Relaxed point defects in Mo3Pd25In4 (Fm-3m)

Each is one defect in a periodic cell, named by the atoms that it adds and removes. Nearby atoms may have rearranged, and its site needn't be the most stable one. Unless it was free, the lattice is the bulk crystal's, which may come from another functional.

One interstitial C atom (CIn8Mo6Pd50, net moment 5 μB), relaxed in r2SCAN with the lattice free:
65
Lattice="-7.9252 0 7.9252 0 -7.9252 7.9252 15.8504 15.8504 -15.8504" pbc="T T T"
Pd 11.89 11.887 -9.917
Pd 11.932 9.901 -7.931
Pd 9.904 11.929 -7.931
Pd 11.932 7.925 -5.955
Pd 7.928 11.929 -5.955
Pd 7.928 7.925 -5.944
In 9.918 9.915 -5.941
Pd 11.89 5.938 -3.968
Pd 5.941 11.887 -3.968
Pd 7.928 5.949 -3.927
Pd 5.952 7.925 -3.927
Pd 9.904 7.925 -3.927
Pd 7.928 9.901 -3.927
Mo 7.928 7.925 -2.091
Pd 3.965 3.962 -1.992
Pd 7.928 4.003 -1.982
Pd 5.979 5.976 -1.954
Pd 9.877 5.976 -1.954
Pd 4.006 7.925 -1.982
Pd 5.979 9.874 -1.954
Pd 3.924 1.976 -0.006
Pd 7.928 1.987 -0.006
Pd 1.979 3.921 -0.006
Pd 5.952 4.003 -0.006
Mo 7.928 5.839 -0.006
Pd 4.006 5.949 -0.006
Pd 1.99 7.925 -0.006
Mo 5.842 7.925 -0.006
C 7.928 7.925 -0.006
Pd 1.951 1.948 1.943
Pd 5.979 5.976 1.943
Pd 3.924 0 1.971
In 5.938 1.99 1.984
Pd 0.003 3.921 1.971
Pd 3.965 3.962 1.981
In 1.993 5.935 1.984
Mo 0.003 0 2.08
Pd 0.003 -1.977 3.916
Pd -1.974 0 3.916
Pd 1.979 0 3.916
Pd 0.003 1.976 3.916
Pd 3.965 -1.987 3.957
Pd 3.965 1.986 3.957
Pd -1.984 3.962 3.957
Pd 1.989 3.962 3.957
Pd 0.003 -4.004 5.943
In -1.987 -1.99 5.93
In 1.993 -1.99 5.93
Pd -4.001 0 5.943
Pd 0.003 0 5.932
In -1.987 1.99 5.93
In 1.993 1.99 5.93
Mo 0.003 -5.84 7.92
Pd -1.974 -4.004 7.92
Pd -4.001 -1.977 7.92
Pd 0.003 -1.987 7.92
Mo -5.837 0 7.92
Pd -1.984 0 7.92
Pd -1.946 -5.977 9.868
Pd -3.96 -3.963 9.906
In -1.987 -1.99 9.909
Pd -5.974 -1.949 9.868
Pd -3.96 -5.939 11.882
Pd -5.936 -3.963 11.882
Pd -5.974 -5.977 13.896
